Relaxed structures from a DFT study of vanadium on Mo's site beside a vacancy of Te in free-standing monolayer 2H-MoTe2

They can include metastable forms and reference structures, such as a clean host or a free molecule. Learned potentials proposed many of the starting structures, and made any amorphous part.

A slab (Mo35Te71V, charge +2, net moment 1 μB), relaxed in r2SCAN+rVV10:
107
Lattice="21.2375 0 0 -10.6187 18.3922 0 0 0 20" pbc="T T F"
Te -8.818 17.313 8.12
Te 8.818 17.312 8.119
Te 3.591 2.071 8.156
Te 7.104 2.06 8.232
Te 14.134 2.06 8.231
Te 17.647 2.071 8.155
Te -1.807 5.157 8.155
Te 1.809 5.156 8.156
Te -3.553 8.197 8.242
Te 3.554 8.197 8.243
Te -7.07 14.279 8.237
Te -3.537 14.308 8.245
Te 3.538 14.308 8.245
Te 7.072 14.279 8.238
Te 10.619 14.279 8.25
Te -1.766 17.377 8.245
Te 1.767 17.376 8.245
Te 10.619 2.054 8.27
Te 5.307 5.12 8.298
Te 8.854 5.122 8.257
Te 12.385 5.122 8.256
Te 15.932 5.12 8.297
Te 0 8.148 8.306
Te 7.087 8.181 8.259
Te 10.619 8.173 8.272
Te 14.151 8.181 8.259
Te -5.307 11.237 8.271
Te -1.77 11.244 8.252
Te 1.771 11.244 8.252
Te 5.308 11.237 8.271
Te 8.849 11.226 8.255
Te 12.39 11.227 8.254
Te 0 14.307 8.267
Te -5.311 17.388 8.267
Te 5.312 17.388 8.267
Te 0 1.989 8.738
V 10.618 18.051 9.888
Mo 7.097 0.037 10.041
Mo 14.142 0.037 10.04
Mo 3.458 0.07 9.989
Mo 17.781 0.069 9.988
Mo 5.308 3.011 10.042
Mo 15.93 3.011 10.041
Mo 1.958 3.207 9.978
Mo 19.28 3.208 9.977
Mo 0 5.983 10.025
Mo -8.838 15.346 10.019
Mo -5.321 15.314 10.039
Mo -1.783 15.341 10.05
Mo 1.784 15.341 10.05
Mo 5.321 15.314 10.039
Mo 8.84 15.347 10.019
Mo 8.838 3.083 10.057
Mo 12.4 3.083 10.056
Mo 10.619 6.126 10.065
Mo -3.475 6.165 10.054
Mo 3.477 6.165 10.054
Mo 7.1 6.15 10.062
Mo 14.139 6.15 10.061
Mo -1.809 9.206 10.054
Mo 1.809 9.206 10.054
Mo 5.313 9.183 10.063
Mo 8.849 9.201 10.066
Mo 12.39 9.2 10.066
Mo 15.925 9.183 10.063
Mo 0 12.249 10.055
Mo 10.619 12.246 10.051
Mo -3.531 12.275 10.056
Mo 3.532 12.275 10.056
Mo 7.091 12.258 10.056
Mo 14.148 12.259 10.056
Mo 0.001 18.386 10.051
Te 10.619 2.047 11.842
Te 3.511 2.053 11.85
Te 17.728 2.053 11.849
Te 5.295 5.104 11.806
Te 15.944 5.104 11.805
Te 0 8.12 11.785
Te -5.308 11.246 11.847
Te 5.309 11.246 11.848
Te -7.091 14.315 11.841
Te 0.001 14.312 11.836
Te 7.093 14.315 11.84
Te 10.619 14.318 11.811
Te -8.9 17.42 11.801
Te -5.353 17.409 11.781
Te 5.353 17.409 11.78
Te 8.899 17.421 11.802
Te 7.086 2.05 11.86
Te 14.153 2.05 11.859
Te -1.763 5.094 11.881
Te 1.764 5.094 11.881
Te 8.85 5.114 11.868
Te 12.389 5.114 11.868
Te -3.542 8.187 11.87
Te 3.543 8.187 11.871
Te 7.083 8.18 11.871
Te 10.619 8.173 11.861
Te 14.156 8.18 11.87
Te -1.769 11.243 11.859
Te 1.77 11.243 11.859
Te 8.852 11.241 11.864
Te 12.387 11.241 11.864
Te -3.548 14.321 11.852
Te 3.549 14.321 11.852
Te -1.777 17.38 11.851
Te 1.779 17.38 11.85

A slab (Mo35Te71V, charge +2, net moment 3 μB), relaxed in r2SCAN+rVV10:
107
Lattice="21.2375 0 0 -10.6187 18.3922 0 0 0 20" pbc="T T F"
Te -1.79 5.137 8.141
Te 1.793 5.133 8.15
Te -8.847 17.338 8.127
Te 8.851 17.337 8.134
Te 3.557 2.071 8.168
Te 7.087 2.058 8.239
Te 14.152 2.058 8.239
Te 17.685 2.069 8.167
Te -3.549 8.183 8.249
Te 3.552 8.184 8.248
Te -7.084 14.295 8.248
Te 7.085 14.292 8.246
Te 10.621 14.287 8.228
Te -5.313 17.386 8.244
Te 5.312 17.382 8.238
Te 10.619 2.055 8.26
Te 5.304 5.117 8.271
Te 8.852 5.117 8.269
Te 12.387 5.118 8.268
Te 15.936 5.118 8.267
Te 0.002 8.164 8.273
Te 7.083 8.179 8.265
Te 10.62 8.176 8.266
Te 14.156 8.179 8.264
Te -5.308 11.242 8.262
Te -1.77 11.245 8.254
Te 1.772 11.245 8.255
Te 5.31 11.24 8.261
Te 8.851 11.23 8.264
Te 12.389 11.231 8.264
Te -3.544 14.308 8.252
Te 0.001 14.31 8.257
Te 3.544 14.307 8.251
Te -1.768 17.377 8.254
Te 1.768 17.377 8.253
Te 0.004 2.011 8.354
Mo -1.825 3.161 9.936
Mo 1.83 3.15 9.94
V 10.629 18.216 9.88
Mo 3.469 0.046 9.981
Mo 7.077 0.027 10.04
Mo 14.164 0.024 10.038
Mo 17.762 0.04 9.98
Mo 5.292 3.041 10.037
Mo 15.95 3.044 10.034
Mo -0.002 6.022 10.001
Mo -3.48 6.123 10.039
Mo 3.485 6.129 10.041
Mo -1.789 9.196 10.048
Mo 1.794 9.196 10.048
Mo -5.325 15.337 10.038
Mo 5.325 15.337 10.036
Mo 8.876 15.345 10.019
Mo 12.362 15.35 10.019
Mo 10.619 0.012 10.054
Mo 8.841 3.066 10.059
Mo 12.398 3.067 10.058
Mo 7.08 6.139 10.062
Mo 10.62 6.141 10.069
Mo 14.163 6.137 10.061
Mo -5.31 9.196 10.061
Mo 5.31 9.195 10.062
Mo 8.853 9.191 10.068
Mo 12.387 9.192 10.068
Mo -3.538 12.267 10.056
Mo 0 12.263 10.054
Mo 3.541 12.265 10.056
Mo 7.083 12.258 10.057
Mo 10.619 12.271 10.054
Mo 14.155 12.259 10.057
Mo -1.777 15.332 10.051
Mo 1.778 15.332 10.051
Te 14.181 2.048 11.848
Te 3.459 2.056 11.806
Te 17.784 2.055 11.801
Te -1.73 5.056 11.847
Te 1.733 5.055 11.842
Te 5.283 5.102 11.825
Te 15.959 5.101 11.825
Te 0.002 8.118 11.795
Te -7.104 14.332 11.831
Te -3.556 14.321 11.846
Te 0.001 14.313 11.847
Te 3.557 14.321 11.845
Te 7.104 14.33 11.831
Te 10.62 14.328 11.838
Te -5.363 17.412 11.796
Te -1.781 17.381 11.844
Te 1.783 17.381 11.843
Te 5.361 17.409 11.798
Te -8.921 17.458 11.786
Te 8.921 17.454 11.776
Te 7.06 2.049 11.852
Te 10.62 2.049 11.856
Te 8.846 5.109 11.861
Te 12.396 5.109 11.86
Te -3.532 8.162 11.85
Te 3.534 8.164 11.854
Te 7.076 8.177 11.866
Te 10.62 8.177 11.873
Te 14.164 8.175 11.866
Te -5.308 11.248 11.857
Te -1.768 11.237 11.852
Te 1.769 11.238 11.852
Te 5.31 11.247 11.857
Te 8.852 11.245 11.858
Te 12.386 11.246 11.859

A slab (Mo35Te71V, charge +2, net moment 5 μB), relaxed in r2SCAN+rVV10:
107
Lattice="21.2375 0 0 -10.6187 18.3922 0 0 0 20" pbc="T T F"
Te -1.79 5.163 8.124
Te 1.793 5.163 8.124
Te -8.768 17.315 8.13
Te 8.772 17.315 8.13
Te 3.553 2.054 8.201
Te 17.688 2.055 8.202
Te -7.06 14.278 8.237
Te 7.063 14.279 8.238
Te 10.621 14.292 8.206
Te -5.268 17.368 8.224
Te 5.272 17.368 8.225
Te 7.088 2.054 8.25
Te 10.621 2.055 8.268
Te 14.153 2.054 8.251
Te 5.305 5.121 8.268
Te 8.852 5.114 8.273
Te 12.39 5.114 8.273
Te 15.936 5.121 8.268
Te -3.55 8.182 8.255
Te 0.002 8.175 8.276
Te 3.554 8.182 8.255
Te 7.084 8.176 8.26
Te 10.621 8.174 8.274
Te 14.157 8.176 8.26
Te -5.303 11.234 8.264
Te -1.766 11.244 8.253
Te 1.77 11.244 8.253
Te 5.306 11.234 8.265
Te 8.851 11.233 8.263
Te 12.39 11.232 8.262
Te -3.532 14.301 8.259
Te 0.002 14.307 8.265
Te 3.536 14.301 8.259
Te -1.759 17.376 8.262
Te 1.763 17.376 8.262
Te 0.002 2.018 8.369
V 10.621 18.135 9.833
Mo -1.798 3.235 9.941
Mo 1.802 3.235 9.94
Mo 7.079 0.012 10.049
Mo 14.162 0.011 10.05
Mo 5.299 3.061 10.04
Mo 15.943 3.062 10.04
Mo 0.002 6.033 10.003
Mo -3.48 6.12 10.046
Mo 3.483 6.12 10.045
Mo 10.621 12.287 10.046
Mo -5.313 15.342 10.039
Mo 5.317 15.342 10.04
Mo 8.858 15.311 10.004
Mo 12.384 15.311 10.004
Mo -7.056 18.385 9.996
Mo 7.06 18.385 9.996
Mo 10.62 0.013 10.064
Mo 8.842 3.066 10.066
Mo 12.399 3.066 10.066
Mo 7.077 6.144 10.065
Mo 10.621 6.134 10.072
Mo 14.165 6.144 10.065
Mo -1.792 9.203 10.051
Mo 1.795 9.203 10.051
Mo 5.319 9.189 10.064
Mo 8.843 9.195 10.068
Mo 12.398 9.195 10.067
Mo 15.922 9.189 10.064
Mo -7.076 12.256 10.055
Mo -3.53 12.257 10.059
Mo 0.002 12.256 10.059
Mo 3.534 12.257 10.06
Mo 7.08 12.257 10.056
Mo -1.772 15.331 10.059
Mo 1.776 15.331 10.059
Te 3.452 2.052 11.778
Te 17.79 2.052 11.778
Te 5.283 5.107 11.834
Te 15.958 5.107 11.835
Te 0.002 8.129 11.796
Te -7.093 14.322 11.831
Te -3.55 14.312 11.848
Te 3.553 14.312 11.849
Te 7.097 14.322 11.831
Te 10.621 14.339 11.832
Te -8.891 17.428 11.758
Te -5.317 17.386 11.834
Te 5.321 17.386 11.835
Te 8.896 17.429 11.759
Te 7.059 2.049 11.854
Te 14.182 2.049 11.855
Te 10.62 2.051 11.865
Te -1.724 5.083 11.876
Te 1.728 5.082 11.876
Te 8.844 5.11 11.865
Te 12.397 5.11 11.865
Te -3.534 8.164 11.852
Te 3.537 8.163 11.852
Te 7.079 8.176 11.874
Te 10.621 8.179 11.866
Te 14.163 8.176 11.874
Te -5.307 11.242 11.857
Te -1.765 11.235 11.861
Te 1.769 11.235 11.861
Te 5.31 11.242 11.857
Te 8.857 11.252 11.853
Te 12.385 11.252 11.853
Te 0.002 14.307 11.854
Te -1.774 17.379 11.854
Te 1.777 17.379 11.855

A slab (Mo35Te71V, charge +2, net moment 1 μB), relaxed in r2SCAN+rVV10:
107
Lattice="21.2375 0 0 -10.6187 18.3922 0 0 0 20" pbc="T T F"
Te 3.583 2.014 8.11
Te 17.659 2.019 8.109
Te -1.767 5.145 8.078
Te 1.782 5.149 8.104
Te -8.827 17.399 8.093
Te 7.116 2.042 8.18
Te 10.616 2.042 8.208
Te 14.131 2.042 8.186
Te 8.85 5.112 8.194
Te 12.384 5.109 8.201
Te -3.548 8.196 8.189
Te 3.555 8.213 8.172
Te 7.084 8.175 8.2
Te 10.615 8.165 8.202
Te 14.152 8.176 8.194
Te -5.308 11.243 8.211
Te -1.768 11.247 8.193
Te 5.31 11.244 8.21
Te 8.849 11.229 8.198
Te 12.385 11.225 8.205
Te 1.772 11.254 8.197
Te -7.097 14.308 8.216
Te -3.541 14.307 8.201
Te 0 14.307 8.214
Te 3.543 14.309 8.198
Te 7.093 14.303 8.215
Te 10.621 14.299 8.205
Te -5.306 17.388 8.248
Te -1.758 17.367 8.194
Te 1.768 17.369 8.202
Te 5.298 17.374 8.219
Te 8.836 17.403 8.161
Te 5.281 5.098 8.285
Te 15.95 5.102 8.266
Te 0.009 8.141 8.283
Mo 3.472 0.038 10.001
Mo 7.126 0.029 10.002
Mo 14.147 0.021 10.002
Mo 17.693 0.041 10.001
Te 0.003 1.981 9.969
Mo 5.326 2.946 10.002
Mo 15.919 2.976 10.001
Mo 8.849 3.076 10.002
Mo 12.387 3.062 10.002
Mo 2.199 3.312 10
Mo 19.032 3.345 9.998
Mo -0.01 5.97 10.001
Mo 7.11 6.145 10.002
Mo 10.616 6.125 10.003
Mo 14.142 6.147 10.002
Mo -3.438 6.167 10.001
Mo 3.439 6.216 10.002
Mo -1.815 9.22 10.002
Mo 1.833 9.225 10.002
Mo 5.312 9.193 10.003
Mo 8.856 9.198 10.003
Mo 12.381 9.183 10.003
Mo 15.918 9.189 10.002
Mo -3.529 12.267 10.003
Mo -0.001 12.253 10.003
Mo 3.537 12.277 10.003
Mo 7.09 12.25 10.003
Mo 10.614 12.265 10.003
Mo 14.147 12.253 10.003
Mo -5.317 15.314 10.002
Mo -1.778 15.336 10.003
Mo 1.782 15.33 10.003
Mo 5.314 15.327 10.003
Mo 8.886 15.353 10.002
Mo 12.351 15.382 10.002
V 10.689 17.76 10
Mo 0.002 18.385 10.003
Te 5.28 5.098 11.718
Te 15.951 5.102 11.737
Te 0.009 8.14 11.72
Te 7.115 2.042 11.824
Te 10.616 2.042 11.797
Te 14.132 2.042 11.818
Te 8.85 5.111 11.812
Te 12.385 5.109 11.803
Te -3.547 8.194 11.815
Te 3.555 8.212 11.832
Te 7.084 8.175 11.805
Te 10.615 8.165 11.803
Te 14.153 8.176 11.811
Te -5.308 11.243 11.794
Te -1.768 11.247 11.812
Te 5.31 11.244 11.796
Te 8.849 11.229 11.808
Te 12.385 11.225 11.801
Te 1.772 11.253 11.809
Te -7.097 14.309 11.789
Te -3.542 14.307 11.805
Te 0 14.306 11.792
Te 3.544 14.309 11.807
Te 7.094 14.304 11.79
Te 10.622 14.3 11.799
Te -5.306 17.389 11.756
Te -1.759 17.367 11.811
Te 1.769 17.369 11.803
Te 5.299 17.375 11.785
Te 8.838 17.408 11.842
Te 3.579 2.015 11.892
Te 17.663 2.021 11.892
Te -1.766 5.141 11.922
Te 1.781 5.146 11.898
Te -8.829 17.401 11.909

A slab (Mo35Te71V, net moment 3 μB), relaxed in r2SCAN+rVV10:
107
Lattice="21.2375 0 0 -10.6187 18.3922 0 0 0 20" pbc="T T F"
Te 3.573 2.018 8.105
Te 17.664 2.021 8.113
Te -1.764 5.155 8.09
Te 1.763 5.153 8.094
Te -8.84 17.375 8.129
Te 8.838 17.371 8.136
Te 7.109 2.037 8.173
Te 10.617 2.043 8.229
Te 14.128 2.039 8.176
Te 8.845 5.111 8.191
Te 12.388 5.111 8.192
Te -3.547 8.21 8.173
Te 3.544 8.212 8.168
Te 7.076 8.173 8.193
Te 10.616 8.171 8.224
Te 14.157 8.174 8.193
Te -5.307 11.245 8.224
Te 5.304 11.243 8.224
Te 8.847 11.236 8.195
Te 12.387 11.237 8.196
Te -1.769 11.255 8.187
Te 1.766 11.256 8.187
Te -7.077 14.297 8.187
Te -3.541 14.312 8.193
Te -0.001 14.309 8.224
Te 3.539 14.312 8.193
Te 7.074 14.294 8.187
Te 10.618 14.311 8.235
Te -1.763 17.366 8.187
Te 1.764 17.367 8.189
Te 5.266 5.095 8.298
Te 15.964 5.099 8.29
Te 0.001 8.156 8.29
Te -5.316 17.388 8.26
Te 5.313 17.384 8.255
Mo 7.135 0.031 9.999
Mo 14.108 0.028 9.999
Mo 3.471 0.064 9.999
Mo 17.758 0.054 9.999
Te 0.005 1.983 10.002
Mo 5.324 2.93 10
Mo 15.911 2.945 10
Mo 8.826 3.08 10
Mo 12.407 3.079 10
Mo 2.206 3.336 10
Mo 19.047 3.344 10
Mo -0.003 5.986 10
Mo 10.616 6.105 10
Mo -3.423 6.216 10
Mo 3.414 6.226 10
Mo 7.11 6.151 10
Mo 14.126 6.151 10
Mo -1.832 9.238 10
Mo 1.834 9.24 10
Mo 5.304 9.175 10
Mo 8.828 9.205 9.999
Mo 12.404 9.204 9.999
Mo 15.929 9.177 10
Mo -0.001 12.244 9.999
Mo 10.617 12.24 9.998
Mo -3.515 12.282 9.999
Mo 3.513 12.282 9.999
Mo 7.091 12.267 9.999
Mo 14.143 12.269 9.999
Mo -8.808 15.34 9.998
Mo -5.318 15.293 9.999
Mo -1.789 15.342 9.999
Mo 1.788 15.342 9.999
Mo 5.315 15.294 9.999
Mo 8.805 15.336 9.999
V 10.625 17.838 9.999
Mo 0 18.361 9.999
Te 5.267 5.094 11.702
Te 15.964 5.099 11.71
Te 0.001 8.156 11.71
Te -5.316 17.388 11.738
Te 5.313 17.384 11.744
Te 7.109 2.037 11.826
Te 10.617 2.042 11.77
Te 14.128 2.038 11.823
Te 8.845 5.111 11.809
Te 12.388 5.111 11.807
Te -3.547 8.211 11.827
Te 3.544 8.213 11.831
Te 7.076 8.173 11.806
Te 10.616 8.171 11.775
Te 14.157 8.175 11.806
Te -5.307 11.245 11.774
Te 5.304 11.244 11.774
Te 8.847 11.237 11.802
Te 12.387 11.237 11.801
Te -1.769 11.255 11.812
Te 1.767 11.257 11.812
Te -7.078 14.297 11.81
Te -3.542 14.312 11.805
Te -0.001 14.309 11.775
Te 3.54 14.312 11.805
Te 7.074 14.294 11.811
Te 10.618 14.311 11.762
Te -1.763 17.366 11.811
Te 1.764 17.367 11.81
Te 3.573 2.018 11.894
Te 17.664 2.021 11.886
Te -1.764 5.155 11.91
Te 1.763 5.153 11.906
Te -8.84 17.374 11.869
Te 8.838 17.37 11.861

A slab (Mo35Te71V, net moment 3 μB), relaxed in r2SCAN+rVV10:
107
Lattice="21.2375 0 0 -10.6187 18.3922 0 0 0 20" pbc="T T F"
Te -8.774 17.349 8.12
Te 5.24 17.348 8.125
Te 3.556 2.046 8.247
Te 0.012 2.116 8.166
Te 17.691 2.065 8.207
Te -1.775 5.15 8.239
Te 7.074 14.272 8.195
Te 10.608 14.279 8.211
Te 7.088 2.042 8.281
Te 10.615 2.042 8.281
Te 14.155 2.033 8.277
Te 1.784 5.133 8.257
Te 5.314 5.112 8.282
Te 8.85 5.108 8.291
Te 12.386 5.105 8.289
Te 15.919 5.116 8.265
Te -3.544 8.184 8.278
Te 0.003 8.187 8.274
Te 3.544 8.183 8.283
Te 7.079 8.169 8.286
Te 10.614 8.169 8.288
Te 14.153 8.174 8.287
Te -5.308 11.236 8.274
Te -1.77 11.244 8.283
Te 1.768 11.24 8.277
Te 5.309 11.229 8.27
Te 8.842 11.235 8.288
Te 12.385 11.227 8.266
Te -7.073 14.29 8.259
Te -3.535 14.303 8.275
Te -0.004 14.303 8.273
Te 3.541 14.3 8.284
Te -5.287 17.371 8.261
Te -1.766 17.368 8.285
Te 1.753 17.37 8.272
Te 8.883 17.398 8.356
V 0.224 0.058 9.862
Mo 6.916 18.337 9.922
Mo -1.762 3.097 10.006
Mo 1.78 3.068 10.023
Mo 15.941 3.06 10.044
Mo 8.802 15.28 9.961
Mo 12.351 15.335 9.998
Mo 5.37 15.371 10.018
Mo 3.573 18.349 10.048
Mo -7.09 18.382 10.024
Mo 10.621 0.004 10.079
Mo 5.309 3.059 10.065
Mo 8.853 3.062 10.083
Mo 12.386 3.051 10.075
Mo -0.004 6.133 10.054
Mo 3.541 6.139 10.072
Mo 7.079 6.129 10.083
Mo 10.619 6.129 10.085
Mo 14.163 6.126 10.077
Mo 17.694 6.127 10.06
Mo -5.312 9.2 10.076
Mo -1.769 9.197 10.073
Mo 1.77 9.202 10.075
Mo 5.316 9.203 10.08
Mo 8.843 9.191 10.081
Mo 12.38 9.2 10.078
Mo 3.549 12.246 10.068
Mo -3.545 12.263 10.074
Mo 0.005 12.268 10.075
Mo 7.058 12.29 10.064
Mo 10.626 12.274 10.056
Mo 14.15 12.251 10.062
Mo -5.313 15.332 10.056
Mo -1.767 15.321 10.076
Mo 1.761 15.334 10.065
Mo -3.537 18.39 10.074
Te -0.029 1.965 11.758
Te 3.516 2.023 11.832
Te 14.185 2.016 11.838
Te 17.747 1.954 11.776
Te -1.77 5.098 11.842
Te 1.762 5.088 11.845
Te 8.845 11.261 11.848
Te -7.123 14.324 11.82
Te 3.581 14.326 11.818
Te 7.103 14.366 11.843
Te 10.573 14.368 11.807
Te -8.946 17.376 11.801
Te -5.34 17.375 11.848
Te 7.072 2.04 11.87
Te 10.622 2.039 11.88
Te 5.301 5.1 11.868
Te 8.848 5.106 11.878
Te 12.396 5.098 11.872
Te 15.94 5.085 11.859
Te -3.541 8.168 11.863
Te 0 8.166 11.863
Te 3.539 8.176 11.87
Te 7.077 8.174 11.879
Te 10.617 8.177 11.878
Te 14.157 8.174 11.87
Te -5.319 11.247 11.868
Te -1.771 11.243 11.866
Te 1.774 11.245 11.87
Te 5.315 11.251 11.872
Te 12.38 11.253 11.866
Te -3.554 14.311 11.864
Te 0.007 14.308 11.872
Te -1.771 17.367 11.87
Te 1.789 17.371 11.858
Te 5.365 17.351 11.871

A slab (Mo35Te71V, net moment 5 μB), relaxed in r2SCAN+rVV10:
107
Lattice="21.2375 0 0 -10.6187 18.3922 0 0 0 20" pbc="T T F"
Te 3.568 2.011 8.125
Te 17.643 2.007 8.145
Te 1.753 5.136 8.103
Te -1.776 5.177 8.078
Te -8.775 17.328 8.114
Te 7.097 2.044 8.191
Te 10.613 2.047 8.207
Te 14.131 2.046 8.197
Te 8.845 5.116 8.202
Te 12.386 5.118 8.204
Te -3.55 8.216 8.181
Te 3.544 8.192 8.189
Te 7.079 8.179 8.198
Te 10.616 8.18 8.21
Te 14.154 8.185 8.197
Te -5.296 11.24 8.207
Te -1.762 11.249 8.193
Te 1.768 11.245 8.193
Te 5.305 11.239 8.208
Te 8.848 11.245 8.205
Te 12.392 11.241 8.204
Te -7.047 14.271 8.182
Te -3.527 14.302 8.199
Te 0.001 14.303 8.209
Te 3.535 14.3 8.207
Te 7.077 14.298 8.198
Te 10.635 14.319 8.224
Te -5.292 17.366 8.232
Te -1.764 17.367 8.196
Te 1.754 17.369 8.202
Te 5.258 17.352 8.19
Te 8.797 17.393 8.196
Te 5.281 5.105 8.254
Te 15.949 5.126 8.252
Te -0.002 8.156 8.269
Mo 3.54 0.033 9.999
Mo 7.11 0.014 9.999
Mo 14.134 0 10
Mo 17.588 0.005 9.999
Te -0.058 1.946 10.002
Mo 5.312 2.997 10
Mo 15.903 3.027 10
Mo 8.844 3.071 10
Mo 12.378 3.071 10
Mo 2.143 3.307 10
Mo 19.04 3.402 10
Mo -0.009 6.015 10
Mo 7.084 6.147 10
Mo 10.614 6.132 10
Mo -3.462 6.211 10
Mo 3.453 6.17 10
Mo 14.145 6.157 10
Mo -5.312 9.198 10
Mo -1.814 9.226 10
Mo 1.809 9.22 10
Mo 5.31 9.19 10
Mo 8.841 9.2 10
Mo 12.393 9.201 10
Mo -7.063 12.253 9.999
Mo -3.519 12.266 10
Mo 0.003 12.253 10
Mo 3.527 12.258 10
Mo 7.071 12.259 9.999
Mo 10.624 12.259 9.999
Mo -8.765 15.297 9.999
Mo -5.303 15.296 9.999
Mo -1.77 15.331 10
Mo 1.767 15.329 10
Mo 5.306 15.325 9.999
Mo 8.826 15.316 9.999
V 10.727 17.786 10.001
Mo -0.009 18.39 10
Te 5.281 5.105 11.746
Te 15.949 5.126 11.748
Te -0.002 8.156 11.732
Te 7.097 2.044 11.808
Te 10.613 2.047 11.793
Te 14.131 2.046 11.803
Te 8.845 5.116 11.798
Te 12.386 5.118 11.796
Te -3.551 8.216 11.819
Te 3.545 8.192 11.811
Te 7.079 8.179 11.802
Te 10.617 8.18 11.79
Te 14.154 8.185 11.803
Te -5.297 11.241 11.792
Te -1.763 11.249 11.807
Te 1.768 11.245 11.808
Te 5.305 11.24 11.792
Te 8.849 11.245 11.793
Te 12.392 11.242 11.795
Te -7.047 14.271 11.816
Te -3.528 14.302 11.8
Te 0.001 14.303 11.791
Te 3.536 14.301 11.793
Te 7.078 14.299 11.801
Te 10.635 14.319 11.773
Te -5.292 17.366 11.766
Te -1.765 17.368 11.803
Te 1.755 17.37 11.798
Te 5.258 17.352 11.809
Te 8.796 17.392 11.802
Te 3.568 2.01 11.874
Te 17.643 2.007 11.854
Te 1.753 5.136 11.897
Te -1.776 5.177 11.922
Te -8.774 17.327 11.884

A slab (Mo35Te71V, net moment 5 μB), relaxed in r2SCAN+rVV10:
107
Lattice="21.2375 0 0 -10.6187 18.3922 0 0 0 20" pbc="T T F"
Te -1.785 5.199 8.125
Te 1.787 5.198 8.126
Te 3.594 2.02 8.166
Te 17.645 2.019 8.165
Te 10.619 14.29 8.242
Te -8.776 17.32 8.155
Te 8.778 17.32 8.155
Te -5.266 17.351 8.239
Te 5.267 17.35 8.238
Te 7.1 2.046 8.258
Te 10.619 2.046 8.273
Te 14.138 2.045 8.257
Te 5.307 5.118 8.266
Te 8.852 5.114 8.28
Te 12.386 5.114 8.279
Te 15.932 5.118 8.265
Te -3.55 8.197 8.261
Te 0.001 8.196 8.273
Te 3.552 8.197 8.262
Te 7.084 8.179 8.278
Te 10.619 8.175 8.284
Te 14.155 8.179 8.277
Te -5.304 11.238 8.278
Te 5.306 11.237 8.278
Te 8.847 11.233 8.28
Te 12.392 11.233 8.281
Te -1.768 11.251 8.27
Te 1.77 11.251 8.27
Te -7.064 14.279 8.258
Te -3.529 14.297 8.273
Te 0.001 14.304 8.277
Te 3.53 14.297 8.272
Te 7.066 14.279 8.258
Te -1.757 17.367 8.271
Te 1.759 17.367 8.271
Te 0.001 2.038 8.409
Mo 1.909 3.22 9.904
Mo 19.33 3.22 9.903
V 10.62 18.166 9.856
Mo 5.298 3.047 10.031
Mo 15.94 3.046 10.03
Mo -3.496 6.135 10.034
Mo 0.001 6.088 10.01
Mo 3.498 6.135 10.035
Mo 8.849 15.322 10.024
Mo 12.389 15.322 10.023
Mo -7.042 18.385 10.006
Mo 7.044 18.385 10.005
Mo 7.085 0.002 10.054
Mo 10.619 0.005 10.07
Mo 14.154 0.002 10.054
Mo 8.852 3.065 10.069
Mo 12.388 3.065 10.069
Mo 7.074 6.135 10.066
Mo 10.619 6.133 10.078
Mo 14.164 6.135 10.066
Mo -1.783 9.208 10.058
Mo 1.785 9.208 10.059
Mo 5.313 9.196 10.074
Mo 8.85 9.194 10.079
Mo 12.389 9.193 10.078
Mo 15.926 9.195 10.073
Mo -7.071 12.255 10.071
Mo -3.535 12.26 10.073
Mo 0.001 12.261 10.073
Mo 3.536 12.26 10.073
Mo 7.073 12.255 10.071
Mo 10.619 12.268 10.064
Mo -5.305 15.327 10.053
Mo -1.767 15.327 10.071
Mo 1.769 15.327 10.071
Mo 5.306 15.327 10.053
Te 3.474 2.039 11.796
Te 7.06 2.048 11.847
Te 14.179 2.047 11.847
Te 17.765 2.039 11.795
Te -1.734 5.07 11.844
Te 1.735 5.07 11.845
Te 5.276 5.097 11.823
Te 15.963 5.097 11.822
Te 0.001 8.145 11.814
Te -7.093 14.321 11.844
Te 7.094 14.321 11.844
Te 10.619 14.335 11.834
Te -8.887 17.44 11.77
Te -5.311 17.375 11.838
Te 5.313 17.375 11.838
Te 8.889 17.44 11.77
Te 10.62 2.046 11.868
Te 8.841 5.108 11.866
Te 12.398 5.108 11.865
Te -3.532 8.16 11.852
Te 3.533 8.16 11.854
Te 7.076 8.17 11.872
Te 10.62 8.174 11.875
Te 14.163 8.17 11.871
Te -5.306 11.239 11.87
Te -1.767 11.236 11.868
Te 1.769 11.236 11.869
Te 5.307 11.239 11.87
Te 8.852 11.247 11.866
Te 12.387 11.247 11.865
Te -3.544 14.309 11.861
Te 0.001 14.306 11.867
Te 3.546 14.309 11.861
Te -1.773 17.376 11.861
Te 1.774 17.376 11.861
